Relaxed structures from a DFT study of a free-standing (110) film of 4 cation layers cut from rutile (P42/mnm) TiO2; 2×1 cell, with 2 HF taken up on each face per 38 Å² cell

They can include metastable forms, forms that only their symmetry keeps from distorting, and reference structures, such as a clean host or a free molecule. Many lattices were held, and may come from another functional. Learned potentials proposed many of the starting structures, and made any amorphous part.

A film (4 F, 4 H, 32 O and 16 Ti atoms), relaxed in r2SCAN+rVV10:
56
Lattice="5.9013 0 0 0 6.4826 0 0 0 28.4" pbc="T T F"
H 1.076 0.167 7.029
H 5.714 1.079 7.012
O 0.131 0.205 7.279
F 2.838 0.102 7.392
O 0.014 3.209 8.101
F 2.949 3.251 8.055
Ti 2.968 0.044 9.214
O 4.437 5.247 9.24
O 4.433 1.29 9.282
Ti 1.392 3.255 9.303
Ti 4.519 3.275 9.271
O 1.468 5.244 9.261
Ti 0.015 0.004 9.447
O 1.496 1.304 9.372
O 2.968 3.29 10.586
O 5.893 3.292 10.587
O 5.901 0.001 11.292
O 2.964 6.476 11.296
Ti 2.958 3.26 12.43
O 1.477 1.986 12.549
Ti 1.532 0.018 12.581
Ti 4.385 0.017 12.594
O 4.437 1.986 12.56
O 1.474 4.521 12.582
O 4.438 4.521 12.596
Ti 0.006 3.256 12.662
O 0.01 0.019 13.839
O 2.952 0.02 13.831
O 0.01 3.224 14.563
O 2.951 3.223 14.57
Ti 0.004 6.469 15.74
O 4.435 1.257 15.842
Ti 1.528 3.224 15.814
Ti 4.381 3.226 15.813
O 1.474 5.204 15.819
O 4.438 5.204 15.806
O 1.476 1.257 15.853
Ti 2.957 6.465 15.972
O 2.963 3.249 17.105
O 5.9 3.242 17.109
O 2.966 6.437 17.816
O 5.892 6.434 17.814
O 1.495 1.94 19.028
Ti 0.013 3.241 18.954
O 4.431 1.954 19.119
O 1.466 4.482 19.139
Ti 1.391 6.472 19.096
Ti 4.518 6.452 19.134
Ti 2.966 3.199 19.185
O 4.434 4.48 19.161
O 0.013 0.035 20.3
F 2.948 6.475 20.346
F 2.836 3.141 21.008
O 0.131 3.04 21.121
H 5.715 2.165 21.388
H 1.077 3.078 21.37

A film (4 F, 4 H, 32 O and 16 Ti atoms), relaxed in r2SCAN+rVV10:
56
Lattice="5.9013 0 0 0 6.4826 0 0 0 28.7" pbc="T T F"
H 3.331 0.724 6.986
H 1.879 0.137 7.149
O 2.812 0.036 7.418
F 0.084 0.088 7.545
F 2.93 3.235 8.198
O 5.893 3.255 8.263
Ti 5.871 0.044 9.373
O 4.387 1.287 9.414
Ti 4.501 3.276 9.424
O 1.472 5.242 9.436
O 4.403 5.246 9.416
O 1.469 1.298 9.492
Ti 1.369 3.262 9.451
Ti 2.922 0.008 9.607
O 2.944 3.28 10.74
O 5.874 3.274 10.743
O 5.881 0.023 11.442
O 2.939 0.016 11.452
Ti 2.936 3.269 12.581
Ti 1.41 0.028 12.743
Ti 4.457 0.027 12.744
O 1.459 1.999 12.718
O 4.411 1.999 12.724
O 1.456 4.535 12.728
O 4.412 4.535 12.735
Ti 5.885 3.268 12.813
O 2.933 0.029 13.995
O 5.887 0.028 13.983
O 2.937 3.261 14.729
O 5.884 3.26 14.717
Ti 2.935 0.024 15.898
O 1.461 1.291 15.989
O 4.409 1.291 15.994
Ti 1.506 3.265 15.967
Ti 4.362 3.265 15.969
O 1.463 5.238 15.976
O 4.408 5.238 15.984
Ti 5.888 0.021 16.132
O 2.931 3.268 17.27
O 5.891 3.273 17.26
O 2.925 0.011 17.969
O 5.896 0.007 17.972
Ti 5.874 3.278 19.105
O 4.421 1.988 19.216
Ti 1.553 0.011 19.288
Ti 4.322 0.026 19.26
O 1.439 2 19.295
Ti 2.922 3.245 19.337
O 1.453 4.525 19.298
O 4.425 4.528 19.278
O 2.945 0.033 20.449
F 5.883 0.054 20.515
F 3.039 3.194 21.165
O 5.765 3.233 21.294
H 4.83 3.137 21.56
H 0.372 2.53 21.714

A film (4 F, 4 H, 32 O and 16 Ti atoms), relaxed in r2SCAN+rVV10:
56
Lattice="5.9013 0 0 0 6.4826 0 0 0 28.5" pbc="T T F"
H 3.271 0.755 6.975
H 1.833 0.131 7.168
O 2.781 0.044 7.405
F 0.097 0.087 7.572
F 2.928 3.225 8.186
O 5.897 3.247 8.254
Ti 5.865 0.036 9.413
O 4.379 1.283 9.407
Ti 1.369 3.254 9.446
Ti 4.5 3.27 9.407
O 1.479 5.233 9.433
O 4.395 5.238 9.399
O 1.475 1.295 9.5
Ti 2.916 0.002 9.57
O 2.949 3.276 10.733
O 5.871 3.27 10.732
O 5.871 0.005 11.428
O 2.948 6.481 11.442
Ti 2.937 3.257 12.571
Ti 4.467 0.013 12.698
O 1.464 1.982 12.698
O 4.42 1.982 12.711
O 1.46 4.519 12.721
O 4.422 4.519 12.735
Ti 1.512 0.014 12.78
Ti 5.887 3.251 12.795
O 2.934 0.013 13.979
O 5.899 0.015 13.987
O 2.934 3.223 14.715
O 5.895 3.223 14.704
Ti 4.367 3.224 15.946
O 4.425 5.202 15.947
Ti 5.884 6.469 15.929
O 1.455 1.256 15.993
O 4.422 1.255 15.981
Ti 1.511 3.223 15.956
O 1.453 5.201 15.963
Ti 2.937 6.46 16.076
O 2.947 3.246 17.246
O 5.883 3.239 17.251
O 2.951 6.435 17.946
O 5.876 6.432 17.946
Ti 5.899 3.239 19.094
O 1.479 1.936 19.166
Ti 1.384 6.47 19.232
O 4.415 1.95 19.257
Ti 2.951 3.197 19.317
O 1.449 4.481 19.276
O 4.419 4.479 19.299
Ti 4.494 6.451 19.267
O 5.898 0.032 20.428
F 2.932 6.471 20.485
F 2.818 3.14 21.141
O 0.117 3.034 21.261
H 5.705 2.157 21.525
H 1.064 3.074 21.507
